Relaxed structures from a DFT study of interstitial O in amorphous In-Ga-Zn oxide (In:Ga:Zn = 3:2:1)

They can include metastable forms and reference structures, such as a clean host or a free molecule. Learned potentials proposed many of the starting structures, and made any amorphous part.

A periodic cell (Ga24In36O103Zn12, charge -2), relaxed in HSE06:
175
Lattice="13.0773 0 0 0 13.0773 0 0 0 13.0773" pbc="T T T"
O 7.296 1.093 0.099
In 3.22 10.795 0.239
In 1.058 3.975 0.276
O 5.386 6.709 0.355
In 10.575 9.387 0.56
O 0.893 10.516 0.612
Ga 11.782 1.248 0.707
O 3.066 12.814 0.703
In 8.94 5.117 0.92
O 12.595 8.18 0.912
O 3.07 8.695 0.92
In 8.675 12.757 0.884
O 2.873 4.882 1.028
O 1.857 2.275 1.3
O 0.045 0.148 1.435
O 7.662 11.052 1.381
O 4.929 1.417 1.577
In 6.748 2.472 1.638
Zn 7.693 8.475 1.561
Ga 1.253 8.714 1.587
O 5.382 4.09 1.767
O 0.078 4.595 1.99
O 11.324 2.359 2.11
O 10.417 5.85 2.146
O 7.834 6.566 2.14
O 10.953 10.836 2.085
In 3.606 2.958 2.204
O 8.518 3.502 2.212
In 12.348 6.481 2.241
In 12.935 11.328 2.318
In 5.881 6.018 2.43
O 3.574 10.768 2.402
Zn 4.208 12.673 2.441
O 1.312 7.033 2.512
O 9.543 8.636 2.464
O 6.082 9.181 2.482
Ga 2.697 5.836 2.616
O 9.126 0.537 2.659
Ga 4.199 8.964 2.683
Zn 1.283 0.868 2.904
Ga 9.655 2.253 2.877
O 4.148 6.955 3.001
Ga 12.549 3.35 3.127
O 0.789 9.64 3.149
Ga 6.788 10.82 3.191
O 5.982 12.487 3.305
Ga 10.021 10.071 3.531
O 3.117 0.866 3.565
O 6.746 2.226 3.822
O 2.958 4.312 3.784
In 9.447 6.842 3.753
O 0.612 2.264 3.979
O 8.552 11.026 4.052
O 0.61 12.281 4.086
O 11.789 7.05 4.231
O 6.26 5.132 4.349
O 3.581 9.109 4.446
Zn 2.19 10.505 4.471
Zn 9.226 12.916 4.455
Ga 6.303 0.648 4.609
O 11.704 3.962 4.592
Zn 12.854 8.694 4.607
O 9.434 2.289 4.684
In 7.805 3.772 4.803
O 11.205 9.773 4.889
Zn 1.818 3.325 5.044
O 6.191 10.408 5.067
O 9.181 5.341 5.194
Ga 3.287 0.441 5.318
O 8.763 8.207 5.405
O 10.871 12.944 5.434
Ga 12.7 12.713 5.544
In 4.773 5.735 5.576
Ga 4.934 9.241 5.654
O 7.674 13.066 5.742
O 4.96 0.993 5.82
In 11.866 5.564 5.828
O 5.772 7.595 5.81
In 11.063 2.334 5.914
O 1.078 9.457 5.887
O 2.978 11.818 5.862
Zn 7.734 10.92 6.036
O 2.982 6.421 6.112
O 2.48 1.775 6.391
O 12.745 1.26 6.505
Ga 7.384 7.884 6.591
In 10.341 8.926 6.601
Zn 2.398 8.144 6.688
O 0.948 3.786 6.752
O 0.269 6.603 6.776
O 7.996 3.306 6.932
O 12.677 11.705 7.112
O 11.006 3.915 7.243
O 4.928 4.312 7.197
Zn 1.755 5.426 7.234
O 10.804 6.906 7.234
O 3.928 9.432 7.235
O 9.354 10.787 7.153
In 9.387 5.223 7.387
In 7.913 1.136 7.46
Ga 0.935 2.11 7.51
In 4.201 2.176 7.55
Ga 0.523 10.129 7.532
Ga 3.534 11.346 7.575
In 10.748 12.325 7.647
O 9.993 1.222 7.661
O 7.801 6.476 7.721
O 7.129 9.348 7.711
O 11.918 9.232 8.013
Zn 6.586 3.66 8.15
Ga 12.582 7.431 8.23
O 6.079 1.646 8.315
O 1.248 8.5 8.4
O 3.669 0.193 8.502
O 5.134 11.267 8.53
O 1.931 11.051 8.588
O 2.386 5.88 8.948
O 5.399 7.166 9
O 7.595 12.665 8.953
In 5.398 9.265 9.125
In 8.354 10.618 9.13
Ga 5.56 12.97 9.094
O 0.875 1.366 9.204
In 10.331 2.647 9.18
In 4.346 5.296 9.156
O 3.689 3.231 9.27
Ga 7.041 6.53 9.388
O 9.68 4.723 9.477
O 10.422 11.546 9.59
O 6.498 4.743 9.717
O 9.545 8.979 9.797
O 12.457 6.662 9.908
Zn 11.291 9.786 9.906
In 2.061 12.753 9.899
O 12.122 3.318 10.005
O 8.434 2.423 10.141
In 2.065 9.241 10.163
O 11.032 0.906 10.396
O 6.937 9.868 10.495
Ga 12.702 1.662 10.671
In 11.394 5.064 10.843
In 1.664 5.596 10.791
O 4.045 8.956 10.753
O 13.018 9.53 10.811
O 5.733 0.317 10.856
O 7.997 6.677 10.909
In 7.704 0.782 11.047
Ga 3.324 2.707 10.952
In 8.216 4.363 11.035
O 2.92 0.937 11.347
O 3.906 5.63 11.269
Ga 9.013 8.125 11.309
Ga 10.519 12.423 11.348
O 1.806 3.621 11.429
O 2.161 11 11.395
O 0.343 12.843 11.381
O 1.787 7.58 11.606
O 8.609 12.091 11.76
In 12.74 7.658 11.889
Ga 0.225 11.009 11.982
O 4.666 2.782 12.182
O 9.945 4.662 12.248
O 13.049 5.511 12.198
O 10.665 7.858 12.168
O 11.368 10.961 12.242
In 3.881 7.529 12.282
In 6.988 10.641 12.412
O 12.869 2.132 12.552
In 4.82 0.578 12.702
In 5.135 4.71 12.772
O 5.167 11.456 12.841
O 7.254 4.319 12.87
O 8.43 9.046 12.855
O 10.414 0.39 13.033
In 1.515 0.755 12.953
